Relaxed structures from a DFT study of an O vacancy near the interface of SiO2 on Si3N4

They can include metastable forms and reference structures, such as a clean host or a free molecule. Learned potentials proposed many of the starting structures, and made any amorphous part.

A periodic cell (H22N162O149Si194, charge +2), relaxed in HSE06:
527
Lattice="11.3 11.3 0 -11.3 11.3 0 0.0291 0.0511 25.4063" pbc="T T T"
O -5.132 10.191 0.076
O 6.309 10.163 0.147
Si -4.455 8.69 0.222
O 10.582 10.604 0.215
O -0.283 3.015 0.271
O -2.273 5.914 0.333
Si 6.888 8.657 0.289
Si -8.138 9.675 0.281
Si 3.234 9.75 0.323
O -0.761 10.608 0.311
N 1.803 17.767 0.349
N 1.822 6.51 0.384
N -0.588 7.888 0.427
O -2.269 17.216 0.365
N -0.585 19.173 0.43
Si -1.726 2.275 0.466
Si -1.654 13.567 0.68
O 5.038 5.949 0.825
N -7.114 8.389 0.783
N 4.204 8.384 0.829
O 5.02 17.254 0.796
N 1.691 9.287 0.889
O -0.206 14.257 0.938
N 1.657 20.549 0.878
Si -9.132 12.554 0.978
N 3.804 11.168 1.097
N -7.763 11.267 1.072
Si 1.165 13.332 1.056
Si 6.146 16.109 1.068
Si -5.096 16.153 1.107
Si -5.845 11.015 1.225
N -2.954 3.14 1.251
Si 5.536 10.934 1.299
N -2.982 14.415 1.292
Si 3.504 15.127 1.327
Si 3.598 3.881 1.365
Si -1.28 6.623 1.398
Si -1.282 17.93 1.431
N 6.346 12.338 1.629
N -5.066 12.407 1.579
N 9.389 12.262 1.705
O -8.402 13.758 1.731
O 2.573 13.845 1.666
N 5.122 14.818 1.714
N -4.674 8.022 1.814
Si 10.731 11.197 1.753
N -2.043 12.168 1.793
N -6.108 14.894 1.795
N 6.649 7.989 1.862
Si -0.666 11.142 1.877
N 0.861 0.904 2.044
N -0.087 5.499 1.985
Si 1.531 6.144 1.989
Si -3.516 12.916 2.05
Si 7.862 12.93 2.045
N -0.087 16.816 2.017
Si 1.536 17.424 1.973
N 0.684 12.198 2.212
N 2.71 4.941 2.327
Si -6.274 8.425 2.339
N 2.735 16.264 2.331
N -4.162 5.312 2.397
Si 5.048 8.438 2.395
N -4.113 16.615 2.447
Si 1.319 9.211 2.584
Si 1.292 20.485 2.583
N -6.174 10.107 2.655
Si 5.579 13.464 2.716
Si -3.222 3.927 2.771
N -0.306 9.786 2.847
N 5.224 10.078 2.811
Si -5.744 13.502 2.764
Si -3.224 15.203 2.816
N -0.294 21.151 2.781
Si -3.895 6.952 2.931
N -2.14 7.126 2.877
Si 3.777 11.043 2.892
N -2.119 18.446 2.915
H -1.048 20.493 2.942
H -1.017 9.071 2.951
Si -7.545 11.037 3.005
Si -3.872 18.256 2.984
N 1.482 7.553 3.089
N 1.478 18.847 3.081
N -4.176 13.83 3.416
N 7.144 13.871 3.38
Si -0.298 4.621 3.451
H 3.604 6.95 3.494
N -8.907 10.161 3.53
N 2.403 10.197 3.513
Si -0.3 15.923 3.475
H 3.561 18.332 3.492
N 4.348 12.591 3.626
Si 0.779 1.693 3.706
N 0.9 3.418 3.691
N -1.782 3.852 3.728
N -6.891 7.545 3.677
N 4.419 7.503 3.701
N -6.923 12.552 3.688
N 0.897 14.73 3.739
Si 2.392 4.237 3.849
Si 0.724 12.998 3.829
N -1.785 15.148 3.758
Si 2.401 15.544 3.846
H -1.467 1.914 4.047
H -1.548 13.203 4.118
N -0.768 1.233 4.317
N -0.823 12.581 4.44
Si -1.638 6.722 4.516
Si -1.628 18.026 4.547
N -0.131 5.997 4.629
N -4.474 7.397 4.552
N 6.837 7.393 4.597
N 2.42 5.664 4.725
Si 1.351 6.92 4.734
N 2.436 16.979 4.717
N -0.125 17.297 4.656
Si 1.35 18.216 4.736
N -9.305 12.433 4.835
N 1.986 12.446 4.889
N 3.443 3.526 4.991
N 3.446 14.833 4.995
N -2.865 5.561 5.076
Si -6.052 7.22 5.149
Si -9.407 10.718 5.114
Si 1.906 10.723 5.103
Si -7.764 13.17 5.135
Si 3.549 13.169 5.1
N -2.85 16.863 5.112
Si 5.253 7.213 5.171
H 7.451 13.746 5.184
H -3.863 13.751 5.218
Si -2.267 4.031 5.445
Si -2.262 15.33 5.474
N 0.336 10.419 5.668
Si 10.307 11.62 5.716
N 0.328 21.703 5.652
N -2.031 7.784 5.823
Si -1.009 11.612 5.778
Si -3.511 6.856 5.895
N 8.087 14.003 5.945
Si -3.502 18.153 5.934
N -2.021 19.08 5.853
Si 3.317 4.995 5.963
N 4.878 5.665 6.019
N -3.228 14.018 5.974
Si 3.318 16.297 5.956
N 4.878 16.977 5.998
N 1.866 7.691 6.217
N -8.219 10.147 6.234
N 3.074 10.139 6.244
N 8.938 10.696 6.246
N 1.866 19.002 6.211
N -2.374 10.684 6.27
H -0.477 5.04 6.382
H -5.746 10.681 6.42
H 5.555 10.665 6.42
H -0.456 16.319 6.396
N -6.23 8.284 6.541
N 5.066 8.274 6.563
N -1.143 4.329 6.656
N -7.13 12.837 6.702
N 4.187 12.831 6.677
N -1.128 15.615 6.673
Si -7.937 8.524 6.799
Si 3.359 8.522 6.807
Si -1.999 9.085 6.883
Si -2.005 20.398 6.881
Si -7.016 11.133 6.981
Si 4.285 11.129 6.97
N -0.553 0.877 7.255
N -0.565 12.149 7.316
N 2.291 5.166 7.371
N -4.29 6.556 7.368
Si 0.358 10.638 7.377
N 2.288 16.471 7.362
Si -5.5 16.573 7.437
Si 5.804 16.571 7.409
N -4.291 17.857 7.402
Si 0.336 21.948 7.363
Si 7.475 13.788 7.535
Si -3.827 13.787 7.564
N 6.072 14.843 7.624
Si 1.837 6.788 7.748
N -3.598 9.16 7.726
N 7.694 9.176 7.714
Si -3.312 10.895 7.75
Si 7.987 10.91 7.724
N -5.233 14.841 7.658
Si 1.837 18.093 7.742
Si -4.961 8.133 7.839
Si 6.332 8.14 7.853
N -0.537 9.279 7.941
N -4.504 12.166 7.92
N 6.797 12.173 7.901
N -0.549 20.596 7.943
N -9.681 11.505 8.129
N 1.632 11.505 8.144
Si 4.686 13.846 8.078
Si -6.619 13.853 8.107
Si -1.05 3.801 8.242
N 0.584 3.165 8.259
N 3.171 7.687 8.332
N 0.591 14.453 8.27
Si -1.043 15.089 8.258
N 3.176 18.99 8.321
Si 0.524 1.501 8.39
Si 0.533 12.79 8.416
N -2.372 2.716 8.498
N -2.369 14.01 8.518
Si 1.957 4.063 8.631
Si 1.964 15.361 8.621
N -7.091 10.839 8.7
N 4.217 10.842 8.696
N 4.917 16.838 8.824
N 4.909 5.539 8.851
N 0.587 6.948 8.939
N -8.037 14.385 8.889
N 3.275 14.387 8.872
N 0.584 18.253 8.929
N -2.42 11.16 9.192
N 8.875 11.173 9.172
Si -5.638 11.665 9.239
Si 5.668 11.667 9.229
Si 0.242 8.603 9.298
Si 0.229 19.904 9.293
Si 4.304 7.01 9.445
N -5.668 8.136 9.446
Si -8.721 10.963 9.423
Si 2.594 10.966 9.433
Si 4.312 18.306 9.426
N 5.624 8.142 9.464
N -1.082 4.859 9.587
Si -1.892 12.756 9.596
Si 9.4 12.768 9.585
N -1.074 16.157 9.594
H -6.018 16.281 9.61
H 5.282 16.271 9.58
N -6.212 13.15 9.716
N 5.102 13.158 9.696
N 1.693 9.544 9.867
N 1.678 20.844 9.855
N -0.217 1.267 9.952
N -0.211 12.568 9.976
H -1.934 4.846 10.125
H -1.917 16.132 10.146
N 1.717 16.133 10.15
N 1.704 4.827 10.162
Si 0.244 5.739 10.2
Si 0.254 17.04 10.194
N -4.831 10.639 10.294
N 6.468 10.644 10.295
Si -7.75 13.581 10.417
Si 3.569 13.59 10.405
Si -3.246 11.169 10.682
Si 8.056 11.17 10.668
N -8.904 12.279 10.657
N 2.412 12.289 10.664
Si -5.421 9.123 10.828
Si 5.873 9.131 10.845
N -0.395 8.681 10.889
N -0.403 19.969 10.889
N 3.86 6.476 11.035
H -2.503 7.042 11.026
N -2.861 12.864 10.992
N 8.44 12.868 10.982
N 3.874 17.776 11.012
H -2.503 18.321 11.044
Si 2.935 16.309 11.337
Si 0.644 0.845 11.355
Si 2.918 5.008 11.354
Si 0.653 12.158 11.376
Si 1.173 9.209 11.465
Si 1.169 20.498 11.455
N -7.661 14.749 11.721
N 3.667 14.762 11.705
N -0.138 6.25 11.834
Si -1.332 7.537 11.761
N -0.124 17.543 11.83
Si -1.329 18.82 11.771
O -4.247 8.728 11.913
O 7.061 8.734 11.914
N -6.824 9.15 11.882
N 4.481 9.141 11.921
N -2.594 10.743 12.238
N 8.708 10.746 12.226
Si -7.528 7.616 12.293
Si 3.755 7.616 12.319
N -10.36 10.663 12.267
N 0.95 10.676 12.274
N 2.033 8.009 12.406
N 2.046 19.306 12.388
Si -2.219 12.454 12.503
Si 9.078 12.457 12.493
N -0.51 1.576 12.592
N -0.518 12.888 12.607
O 2.221 5.407 12.78
O 2.246 16.714 12.765
Si 1.142 6.609 12.93
O -5.728 16.004 12.918
O 5.613 16 12.926
Si 1.16 17.905 12.917
Si -3.857 9.912 13
Si 7.446 9.922 12.998
N -5.208 11.036 13.033
N 6.086 11.029 13.044
N -1.704 8.16 13.314
Si -6.69 10.216 13.276
Si 4.617 10.197 13.329
Si -6.791 14.796 13.255
Si 4.522 14.81 13.252
N -1.701 19.417 13.338
H -1.133 8.972 13.522
O -8.029 11.107 13.482
O 3.267 11.068 13.546
O -5.898 13.512 13.605
O 5.391 13.509 13.6
H -1.131 20.225 13.563
N -6.635 7.018 13.722
O -3.262 12.908 13.692
O 8.03 12.916 13.671
N 4.623 7.01 13.766
Si -9.585 10.729 13.777
Si 1.693 10.742 13.801
Si -5.282 5.928 13.896
O -3.838 6.722 13.877
Si -5.321 17.227 13.892
O -3.889 18.023 13.852
Si -4.795 12.414 13.962
Si 6.5 12.418 13.959
Si 0.121 1.857 14.131
Si 0.119 13.205 14.139
O 1.161 3.079 14.246
O 1.162 14.427 14.198
O 0.807 6.874 14.507
Si -2.895 7.912 14.515
O 0.828 18.177 14.492
Si -2.931 19.19 14.506
O 3.59 3.688 14.632
N 7.576 9.414 14.646
O -10.32 11.872 14.62
O 0.95 11.897 14.616
O 3.592 15.023 14.61
N -3.751 9.407 14.654
O 1.445 9.43 14.681
O 1.522 20.721 14.679
N -6.481 9.507 14.85
N 4.863 9.485 14.909
O -1.052 2.092 15.193
Si -6.786 7.878 15.207
O -1.031 13.495 15.221
Si 4.487 7.867 15.261
O -5.109 16.403 15.289
O 6.209 16.432 15.308
Si 2.235 3.281 15.447
Si 1.486 8.021 15.448
Si 2.221 14.641 15.419
Si 1.539 19.302 15.432
O -4.926 11.788 15.477
O 6.39 11.797 15.473
Si -5.065 10.147 15.599
Si 6.29 10.158 15.627
O 3.003 7.631 15.824
O 3.051 18.891 15.802
O -2.187 7.723 15.955
O -2.34 18.937 15.983
O -5.667 7.371 16.295
O -8.881 13.191 16.348
O 2.324 13.241 16.288
O 5.527 7.268 16.394
O 1.555 15.78 16.425
O 1.553 4.375 16.482
Si -4.975 5.944 16.694
Si -5.06 17.135 16.712
Si -1.064 1.948 16.79
Si -1.038 13.356 16.82
O -0.801 5.77 16.881
O 0.788 8.232 16.884
O -0.887 17.038 16.869
O 0.835 19.499 16.866
Si -2.016 6.77 17.244
O -5.333 9.892 17.206
O 6.153 9.921 17.241
O 8.742 12.835 17.153
O -2.587 13.164 17.178
O 0.071 0.91 17.279
O -3.491 6.083 17.34
O 0.007 12.221 17.287
Si -2.122 17.996 17.267
Si 0.218 4.641 17.406
Si -9.631 12.146 17.387
Si 1.625 12.207 17.383
Si 0.257 16.024 17.407
O -3.595 17.261 17.416
O -0.683 3.322 17.512
O -9.318 10.537 17.519
O 1.922 10.583 17.47
O -0.529 14.648 17.598
O -5.958 16.137 17.635
O 5.454 16.409 17.725
Si 1.179 9.262 18.082
Si 1.206 20.498 18.093
O 4.655 14.079 18.37
O -4.2 11.707 18.528
Si 7.954 13.069 18.531
Si -5.414 10.707 18.589
Si 5.823 10.745 18.604
Si -3.355 13.035 18.566
O 7.251 14.525 18.573
O -1.657 7.495 18.667
O -0.243 9.694 18.732
O 4.372 11.445 18.741
O 6.836 11.966 18.697
O 2.236 12.837 18.749
Si 5.78 15.192 18.718
O -1.752 18.766 18.66
O -0.235 20.923 18.701
O -6.728 11.67 18.844
O -9.097 12.747 18.828
O -4.408 14.256 18.803
O 0.627 5.019 18.917
Si -5.591 15.302 18.934
O 0.635 16.502 18.893
Si 3.807 12.919 19.122
O 2.059 8.415 19.192
O 2.093 19.684 19.203
O -7.042 14.456 19.388
Si -7.655 12.769 19.482
Si -1.37 20.101 19.519
Si -1.338 8.83 19.55
O -2.272 12.843 19.727
O 9.044 12.795 19.687
O -2.761 9.545 19.795
O 8.544 9.584 19.767
O -5.298 9.822 19.939
O 6.016 9.822 19.933
O -5.329 16.348 20.111
O 5.739 15.915 20.158
O 3.853 17.869 20.218
O 3.799 6.595 20.253
Si 0.739 4.978 20.515
Si 2.458 7.519 20.489
Si 0.756 16.289 20.49
Si 2.518 18.761 20.487
O 3.913 13.39 20.663
O 1.846 15.114 20.698
O 1.896 3.854 20.812
Si 7.356 9.86 20.846
O 1.291 6.451 20.927
Si -3.948 9.842 20.859
Si -7.91 14.696 20.974
O 1.338 17.74 20.972
O -0.729 19.997 21.02
Si 4.921 5.789 21.096
O -0.696 8.745 21.053
O -7.797 13.07 21.095
Si 4.848 16.898 21.075
Si 8.965 12.269 21.21
O -0.594 4.485 21.313
Si -2.347 12.302 21.254
O -0.638 15.845 21.259
O -3.671 11.347 21.464
O 7.642 11.346 21.471
Si 3.132 14.533 21.49
O 10.216 11.317 21.576
O -1.097 11.354 21.609
O 2.843 8.486 21.73
O 2.895 19.768 21.719
O 4.221 4.46 21.814
O 3.996 15.829 21.949
O -2.3 2.374 22.015
O -5.496 6.515 21.982
O -4.057 8.729 22.022
O 7.292 8.763 22.038
O -2.344 13.717 22.045
O 5.738 6.681 22.092
Si -0.481 9.957 22.141
Si -0.499 21.208 22.101
O 1.079 21.527 22.335
O 1.089 10.281 22.391
Si -1.251 14.867 22.443
Si -1.238 3.502 22.47
O 2.651 13.758 22.798
Si -4.489 7.403 22.867
Si 6.848 7.486 22.938
Si 2.159 20.498 22.944
Si 2.17 9.238 22.988
O -0.018 13.995 22.989
O 0.005 2.648 23.089
O -3.198 6.507 23.27
O -3.194 17.826 23.284
O -1.197 9.458 23.496
O -1.196 20.702 23.463
O -1.982 4.325 23.654
Si 1.407 14.236 23.672
O -1.964 15.663 23.663
O 1.275 8.161 23.81
O 1.463 15.913 23.759
O 1.279 19.437 23.795
O 1.398 4.524 24.017
O 3.681 6.507 24.042
O 3.68 17.849 24.006
O 3.217 9.845 24.074
O -8.132 9.87 24.055
Si 0.797 3.034 24.428
Si -2.962 5.374 24.416
N -5.183 7.811 24.384
N 6.136 7.812 24.445
Si -2.942 16.694 24.433
H 9.195 13.063 24.584
Si 2.553 16.795 24.585
Si 2.558 5.479 24.682
H -1.759 13.155 24.709
O -9.472 13.121 24.878
O 1.503 13.189 24.902
O -4.377 4.788 24.995
O -4.351 16.101 25.023
Si -6.58 7.163 25.115
Si -1.343 9.3 25.093
Si -1.328 20.571 25.063
O 3.455 4.239 25.218
Si 4.718 7.177 25.159
O 3.389 15.547 25.186
Si 1.08 8.016 25.402
O 8.458 8.94 25.396
O -2.887 9.026 25.384
Si 1.057 19.261 25.379
